Relaxed structures from a DFT study of interstitial O at the 1/2⟨111⟩ 71° mixed dislocation in W (Im-3m)

They can include metastable forms and reference structures, such as a clean host or a free molecule. Learned potentials proposed many of the starting structures, and made any amorphous part.

The defect in the dipole's cell (OW609), relaxed in PBEsol with the first 414 atoms held:
610
Lattice="37.532 0 -0.4553 1.2473 31.2353 0.4388 0 0 8.1959" pbc="T T T"
W 36.922 8.81 -0.157
W 33.022 10.916 -0.154
W 36.726 13.341 -0.213
W 33.29 2.059 -0.055
W 29.279 4.149 -0.1
W 21.42 4.219 -0.142
W 37.208 4.397 -0.07
W 25.363 6.362 -0.116
W 33.159 6.452 -0.11
W 17.566 6.561 -0.118
W 29.231 8.595 -0.12
W 21.526 8.669 -0.101
W 25.385 10.83 -0.106
W 17.797 11.057 -0.054
W 21.614 13.177 -0.065
W 37.399 0.061 0.01
W 13.908 8.953 -0.039
W 6.756 9.249 0.12
W 10.371 11.446 0.058
W 6.653 13.708 0.131
W 2.994 11.273 0.212
W 3.523 6.744 0.343
W 3.838 2.419 0.469
W 7.911 0.322 0.568
W 7.907 4.784 0.565
W 15.943 0.062 0.672
W 20.04 2.066 0.737
W 11.978 2.424 0.666
W 35.546 11.012 0.735
W 35.432 15.554 0.689
W 24.043 4.155 0.781
W 31.907 4.207 0.823
W 16.131 4.413 0.751
W 27.957 6.356 0.797
W 20.171 6.474 0.792
W 35.771 6.537 0.798
W 12.288 6.76 0.789
W 24.091 8.611 0.802
W 31.803 8.641 0.783
W 16.423 8.842 0.838
W 27.934 10.818 0.79
W 20.313 10.959 0.836
W 24.13 13.098 0.822
W 31.718 13.124 0.751
W 35.968 2.169 0.872
W 12.826 11.303 0.92
W 16.62 13.393 0.892
W 20.399 15.504 0.876
W 16.709 17.959 0.935
W 9.076 9.259 1.008
W 9.16 13.718 0.997
W 12.926 15.843 0.955
W 9.161 18.182 1.005
W 5.337 20.39 1.029
W 12.977 20.359 0.983
W 1.452 22.523 1.033
W 9.16 22.655 1.008
W 13.052 24.835 1.013
W 5.264 24.85 1.003
W 1.271 26.945 0.972
W 17.036 26.93 1.043
W 9.16 27.111 1.008
W 5.193 29.272 0.968
W 13.122 29.267 1.047
W 5.451 11.428 1.072
W 1.678 13.475 1.123
W 5.385 15.907 1.051
W 1.591 18.018 1.079
W 1.912 8.925 1.174
W 2.36 4.516 1.311
W 6.277 6.861 1.318
W 2.561 0.18 1.399
W 6.558 2.53 1.437
W 37.383 29.07 1.386
W 10.575 0.283 1.526
W 14.682 2.297 1.61
W 10.719 4.663 1.593
W 34.229 13.221 1.635
W 37.92 15.684 1.569
W 26.66 4.128 1.707
W 18.784 4.309 1.671
W 34.549 4.293 1.742
W 22.768 6.404 1.702
W 30.556 6.389 1.712
W 14.949 6.658 1.708
W 26.66 8.584 1.707
W 18.968 8.748 1.732
W 34.368 8.715 1.682
W 30.483 10.849 1.685
W 22.843 10.88 1.731
W 11.452 9.096 1.848
W 15.3 11.17 1.795
W 19.111 13.28 1.779
W 15.421 15.735 1.838
W 7.911 11.514 1.931
W 11.654 13.638 1.864
W 7.902 15.95 1.929
W 11.69 18.141 1.892
W 15.507 20.279 1.878
W 7.886 20.421 1.924
W 4.017 22.598 1.932
W 11.729 22.629 1.912
W 15.649 24.765 1.923
W 7.863 24.883 1.917
W 3.912 27.032 1.891
W 11.777 27.084 1.933
W 7.839 29.327 1.903
W 4.376 9.074 2.019
W 4.16 13.613 1.998
W 4.102 18.114 1.963
W 15.78 29.173 1.978
W 0.517 11.131 2.072
W 0.861 6.637 2.158
W 35.952 31.177 2.249
W 5.245 0.282 2.342
W 1.129 2.289 2.257
W 5.096 4.655 2.27
W 9.261 2.533 2.429
W 13.256 0.18 2.469
W 17.369 2.176 2.541
W 9.531 6.867 2.54
W 36.726 13.341 2.519
W 29.279 4.149 2.632
W 21.42 4.219 2.59
W 13.451 4.529 2.555
W 25.363 6.362 2.616
W 33.159 6.452 2.622
W 17.566 6.561 2.614
W 29.231 8.595 2.612
W 21.526 8.669 2.631
W 36.922 8.81 2.575
W 25.385 10.83 2.626
W 33.022 10.916 2.578
W 37.399 0.061 2.742
W 33.29 2.059 2.677
W 37.208 4.397 2.662
W 13.908 8.953 2.693
W 17.797 11.057 2.678
W 21.614 13.177 2.667
W 14.137 13.515 2.74
W 17.91 15.619 2.723
W 10.371 11.446 2.79
W 10.42 15.925 2.807
W 14.206 18.062 2.78
W 6.628 18.173 2.849
W 10.435 20.409 2.82
W 6.588 22.644 2.835
W 14.294 22.57 2.815
W 2.66 24.786 2.824
W 10.456 24.877 2.831
W 6.541 27.09 2.815
W 2.529 29.18 2.769
W 10.478 29.326 2.844
W 6.756 9.249 2.852
W 2.994 11.273 2.944
W 6.653 13.708 2.863
W 2.88 15.809 2.904
W 2.798 20.323 2.869
W 14.401 27.02 2.856
W 3.523 6.744 3.075
W 3.838 2.419 3.201
W 7.911 0.322 3.3
W 7.907 4.784 3.297
W 15.943 0.062 3.404
W 11.978 2.424 3.398
W 35.432 15.554 3.421
W 20.04 2.066 3.469
W 24.043 4.155 3.513
W 16.131 4.413 3.483
W 27.957 6.356 3.529
W 20.171 6.474 3.524
W 35.771 6.537 3.53
W 12.288 6.76 3.521
W 24.091 8.611 3.534
W 31.803 8.641 3.515
W 27.934 10.818 3.522
W 35.546 11.012 3.467
W 31.718 13.124 3.483
W 35.968 2.169 3.604
W 31.907 4.207 3.555
W 16.423 8.842 3.57
W 20.313 10.959 3.568
W 24.13 13.098 3.554
W 16.62 13.393 3.624
W 20.399 15.504 3.608
W 9.076 9.259 3.741
W 12.826 11.303 3.652
W 9.16 13.718 3.729
W 12.926 15.843 3.687
W 16.709 17.959 3.667
W 9.161 18.182 3.737
W 12.977 20.359 3.715
W 9.16 22.655 3.74
W 13.052 24.835 3.745
W 5.264 24.85 3.735
W 1.271 26.945 3.704
W 9.16 27.111 3.74
W 5.193 29.272 3.7
W 5.451 11.428 3.804
W 5.385 15.907 3.783
W 1.591 18.018 3.811
W 5.337 20.39 3.761
W 1.452 22.523 3.765
W 17.036 26.93 3.775
W 13.122 29.267 3.779
W 1.912 8.925 3.906
W 1.678 13.475 3.855
W 2.36 4.516 4.043
W 6.277 6.861 4.05
W 2.561 0.18 4.131
W 37.383 29.07 4.118
W 6.558 2.53 4.169
W 10.576 0.283 4.258
W 14.682 2.297 4.342
W 10.719 4.663 4.325
W 37.92 15.684 4.301
W 26.66 4.128 4.439
W 18.784 4.309 4.403
W 22.768 6.404 4.434
W 30.556 6.389 4.444
W 14.949 6.658 4.44
W 26.66 8.584 4.439
W 34.368 8.715 4.414
W 30.483 10.849 4.417
W 34.229 13.221 4.367
W 34.549 4.293 4.474
W 18.968 8.748 4.464
W 22.843 10.88 4.463
W 15.3 11.17 4.526
W 19.111 13.28 4.511
W 11.452 9.096 4.58
W 11.655 13.638 4.596
W 15.421 15.735 4.57
W 11.69 18.141 4.624
W 15.507 20.279 4.61
W 11.729 22.629 4.644
W 7.863 24.883 4.649
W 3.912 27.032 4.623
W 7.839 29.327 4.635
W 7.911 11.514 4.663
W 4.16 13.613 4.73
W 7.902 15.95 4.661
W 4.102 18.114 4.695
W 7.886 20.421 4.656
W 4.017 22.598 4.664
W 15.649 24.765 4.655
W 11.777 27.084 4.665
W 15.78 29.173 4.71
W 4.376 9.074 4.751
W 0.517 11.131 4.804
W 0.861 6.637 4.89
W 1.129 2.289 4.989
W 5.096 4.655 5.002
W 35.952 31.177 4.981
W 5.245 0.282 5.074
W 13.256 0.18 5.201
W 9.261 2.533 5.161
W 17.369 2.176 5.273
W 21.42 4.219 5.322
W 13.451 4.529 5.287
W 25.363 6.362 5.348
W 17.566 6.561 5.346
W 9.53 6.866 5.272
W 29.231 8.595 5.344
W 36.922 8.81 5.307
W 33.022 10.916 5.31
W 36.726 13.341 5.251
W 33.29 2.059 5.409
W 29.279 4.149 5.364
W 37.207 4.397 5.394
W 33.159 6.452 5.354
W 21.526 8.669 5.363
W 13.908 8.953 5.425
W 25.385 10.83 5.358
W 17.797 11.057 5.41
W 21.614 13.177 5.399
W 37.399 0.061 5.474
W 10.371 11.446 5.522
W 14.137 13.515 5.472
W 17.91 15.619 5.455
W 10.42 15.925 5.539
W 14.206 18.062 5.511
W 14.294 22.57 5.547
W 6.541 27.09 5.547
W 2.529 29.18 5.501
W 6.756 9.249 5.584
W 6.653 13.708 5.595
W 2.88 15.809 5.636
W 6.628 18.173 5.581
W 2.798 20.323 5.601
W 10.435 20.409 5.552
W 6.588 22.644 5.567
W 2.66 24.786 5.556
W 10.456 24.877 5.563
W 14.401 27.02 5.588
W 10.478 29.326 5.576
W 2.994 11.273 5.676
W 3.523 6.744 5.807
W 3.838 2.419 5.933
W 7.911 0.322 6.032
W 7.907 4.784 6.029
W 15.943 0.062 6.136
W 11.978 2.424 6.13
W 20.04 2.066 6.201
W 24.043 4.155 6.245
W 16.131 4.413 6.215
W 31.803 8.641 6.246
W 35.546 11.012 6.199
W 31.718 13.124 6.215
W 35.432 15.554 6.153
W 35.968 2.169 6.336
W 31.907 4.207 6.287
W 27.957 6.356 6.261
W 20.171 6.474 6.256
W 35.771 6.537 6.262
W 12.288 6.76 6.253
W 24.091 8.611 6.266
W 16.423 8.842 6.302
W 27.934 10.818 6.254
W 20.313 10.959 6.3
W 24.13 13.098 6.286
W 20.399 15.504 6.34
W 12.826 11.303 6.384
W 16.62 13.393 6.356
W 12.926 15.843 6.419
W 16.709 17.959 6.399
W 12.977 20.359 6.447
W 1.271 26.945 6.436
W 5.193 29.272 6.432
W 9.076 9.26 6.472
W 5.451 11.428 6.536
W 9.16 13.718 6.46
W 5.385 15.907 6.515
W 1.591 18.018 6.543
W 9.161 18.182 6.469
W 5.337 20.39 6.493
W 1.452 22.523 6.497
W 9.16 22.655 6.472
W 13.052 24.835 6.477
W 5.264 24.85 6.467
W 17.036 26.93 6.507
W 9.16 27.111 6.472
W 13.122 29.267 6.511
W 1.912 8.925 6.638
W 1.678 13.475 6.587
W 2.36 4.516 6.775
W 6.277 6.861 6.782
W 2.561 0.18 6.863
W 6.558 2.53 6.901
W 37.383 29.07 6.85
W 10.575 0.283 6.99
W 37.92 15.684 7.033
W 14.682 2.297 7.074
W 18.784 4.309 7.135
W 10.719 4.663 7.057
W 34.368 8.715 7.146
W 30.483 10.849 7.149
W 34.229 13.221 7.099
W 26.66 4.128 7.171
W 34.549 4.293 7.206
W 22.768 6.404 7.166
W 30.556 6.389 7.176
W 14.949 6.658 7.172
W 26.66 8.584 7.171
W 18.968 8.748 7.196
W 22.843 10.88 7.195
W 19.111 13.28 7.243
W 11.452 9.096 7.312
W 15.3 11.17 7.259
W 11.654 13.638 7.328
W 15.421 15.735 7.302
W 15.507 20.279 7.342
W 7.911 11.514 7.395
W 7.902 15.95 7.393
W 4.102 18.114 7.427
W 11.69 18.141 7.356
W 7.886 20.421 7.388
W 4.017 22.598 7.396
W 11.729 22.629 7.376
W 15.649 24.765 7.387
W 7.863 24.883 7.381
W 3.912 27.032 7.355
W 11.777 27.084 7.397
W 15.78 29.173 7.442
W 7.839 29.327 7.367
W 4.376 9.074 7.483
W 0.517 11.131 7.536
W 4.16 13.613 7.462
W 0.861 6.637 7.622
W 1.129 2.289 7.721
W 5.096 4.655 7.734
W 35.952 31.177 7.713
W 5.245 0.282 7.806
W 13.256 0.18 7.933
W 9.261 2.532 7.893
W 17.369 2.176 8.005
W 13.451 4.529 8.019
W 9.531 6.866 8.004
W 14.137 13.515 8.204
W 17.91 15.619 8.187
W 14.206 18.062 8.244
W 2.529 29.18 8.234
W 10.42 15.925 8.271
W 6.628 18.173 8.313
W 2.798 20.323 8.333
W 10.435 20.409 8.284
W 6.588 22.644 8.299
W 14.294 22.57 8.279
W 2.66 24.786 8.288
W 10.456 24.877 8.295
W 14.401 27.02 8.32
W 6.541 27.09 8.279
W 10.478 29.326 8.308
W 2.88 15.809 8.368
W 25.342 1.912 -0.132
W 29.191 13.064 -0.136
W 26.205 24.354 0.11
W 22.346 26.716 0.153
W 22.562 31.062 0.243
W 26.554 28.7 0.278
W 30.742 26.584 0.448
W 30.575 30.957 0.367
W 34.695 28.954 0.456
W 35.31 20.104 0.64
W 34.976 24.602 0.556
W 31.663 17.62 0.715
W 31.466 22.158 0.682
W 27.979 1.911 0.81
W 27.918 15.286 0.785
W 27.912 19.712 0.781
W 24.166 17.601 0.852
W 20.517 20.068 0.923
W 24.362 22.144 0.879
W 16.848 22.489 0.982
W 20.847 24.58 1.006
W 25.065 26.593 1.103
W 21.129 28.949 1.103
W 25.243 30.955 1.186
W 29.261 28.708 1.271
W 33.259 31.062 1.315
W 29.717 24.329 1.404
W 33.475 26.727 1.404
W 37.809 20.224 1.523
W 33.925 22.308 1.535
W 37.586 24.701 1.46
W 34.145 17.76 1.591
W 30.375 19.801 1.641
O 27.628 24.46 1.631
W 22.699 1.972 1.665
W 30.626 1.967 1.746
W 26.659 13.056 1.709
W 30.436 15.328 1.662
W 26.659 17.518 1.717
W 26.738 21.936 1.721
W 22.893 15.395 1.758
W 19.2 17.845 1.822
W 22.991 19.936 1.799
W 19.388 22.394 1.878
W 23.485 24.477 1.918
W 19.678 26.829 1.962
W 23.829 28.822 2.046
W 19.875 31.18 2.042
W 27.908 30.913 2.142
W 27.937 26.46 2.159
W 31.984 28.82 2.245
W 36.151 26.843 2.331
W 36.438 22.426 2.416
W 32.353 24.488 2.375
W 32.94 15.428 2.541
W 36.629 17.895 2.472
W 32.833 19.961 2.499
W 25.341 1.911 2.601
W 29.191 13.064 2.597
W 25.4 15.312 2.639
W 29.168 17.524 2.583
W 29.09 21.942 2.584
W 21.682 17.723 2.706
W 25.452 19.798 2.656
W 18.021 20.181 2.77
W 21.897 22.283 2.758
W 18.245 24.677 2.834
W 26.041 24.33 2.92
W 22.346 26.715 2.889
W 18.447 29.066 2.905
W 26.56 28.704 3.012
W 22.562 31.062 2.976
W 30.573 30.955 3.1
W 30.746 26.58 3.177
W 34.695 28.954 3.189
W 34.975 24.602 3.291
W 31.663 17.622 3.447
W 35.309 20.104 3.373
W 31.463 22.158 3.414
W 27.979 1.909 3.542
W 27.918 15.286 3.518
W 27.91 19.71 3.521
W 24.163 17.599 3.584
W 24.347 22.138 3.619
W 20.515 20.066 3.655
W 16.847 22.489 3.715
W 20.849 24.581 3.739
W 25.07 26.588 3.842
W 21.128 28.95 3.834
W 25.241 30.958 3.917
W 29.264 28.697 4.003
W 33.258 31.061 4.046
W 33.474 26.728 4.139
W 29.678 24.336 4.178
W 37.586 24.701 4.193
W 34.145 17.761 4.323
W 37.809 20.224 4.255
W 33.92 22.31 4.269
W 22.699 1.971 4.398
W 26.658 13.056 4.441
W 30.436 15.328 4.395
W 26.658 17.519 4.449
W 30.375 19.803 4.374
W 26.741 21.978 4.436
W 30.625 1.967 4.477
W 22.894 15.396 4.491
W 22.989 19.932 4.531
W 19.2 17.845 4.554
W 19.389 22.394 4.611
W 23.466 24.478 4.667
W 19.68 26.829 4.695
W 23.833 28.821 4.779
W 19.874 31.18 4.774
W 27.923 26.423 4.861
W 27.908 30.911 4.872
W 31.987 28.824 4.977
W 36.437 22.426 5.147
W 32.324 24.493 5.108
W 36.15 26.844 5.063
W 36.629 17.895 5.204
W 32.832 19.963 5.231
W 25.342 1.912 5.333
W 29.191 13.064 5.329
W 32.941 15.428 5.273
W 29.168 17.526 5.315
W 29.071 21.98 5.318
W 25.4 15.312 5.372
W 21.682 17.723 5.44
W 25.446 19.795 5.391
W 18.02 20.18 5.501
W 21.9 22.283 5.494
W 26.241 24.368 5.602
W 18.246 24.678 5.565
W 22.349 26.721 5.619
W 18.448 29.065 5.636
W 26.554 28.701 5.739
W 22.562 31.062 5.708
W 30.573 30.954 5.834
W 30.75 26.594 5.915
W 34.694 28.954 5.921
W 34.973 24.602 6.019
W 35.309 20.105 6.104
W 31.455 22.164 6.148
W 27.918 15.287 6.249
W 31.662 17.623 6.179
W 27.907 19.721 6.247
W 27.979 1.91 6.273
W 24.165 17.601 6.316
W 24.363 22.149 6.345
W 20.516 20.068 6.387
W 16.849 22.49 6.447
W 20.849 24.582 6.474
W 25.079 26.574 6.572
W 21.129 28.95 6.567
W 25.245 30.955 6.649
W 29.263 28.704 6.731
W 33.26 31.061 6.779
W 29.58 24.37 6.871
W 37.586 24.701 6.924
W 33.473 26.726 6.869
W 37.809 20.225 6.987
W 33.919 22.311 6.999
W 22.699 1.972 7.13
W 30.436 15.328 7.126
W 34.144 17.761 7.054
W 30.374 19.806 7.104
W 30.625 1.966 7.21
W 26.658 13.056 7.173
W 22.893 15.396 7.223
W 26.66 17.519 7.181
W 26.75 21.984 7.177
W 19.2 17.845 7.287
W 22.991 19.937 7.261
W 19.39 22.393 7.342
W 23.49 24.478 7.377
W 19.68 26.831 7.426
W 23.833 28.82 7.509
W 19.875 31.18 7.506
W 27.924 26.484 7.556
W 27.908 30.914 7.607
W 31.988 28.826 7.709
W 32.336 24.491 7.832
W 36.15 26.844 7.794
W 36.629 17.895 7.935
W 36.437 22.426 7.879
W 32.94 15.428 8.005
W 29.168 17.526 8.046
W 32.833 19.958 7.962
W 25.4 15.313 8.104
W 25.447 19.792 8.119
W 29.08 21.968 8.051
W 21.683 17.724 8.171
W 18.021 20.18 8.234
W 21.903 22.287 8.224
W 18.247 24.677 8.297
W 18.448 29.066 8.369
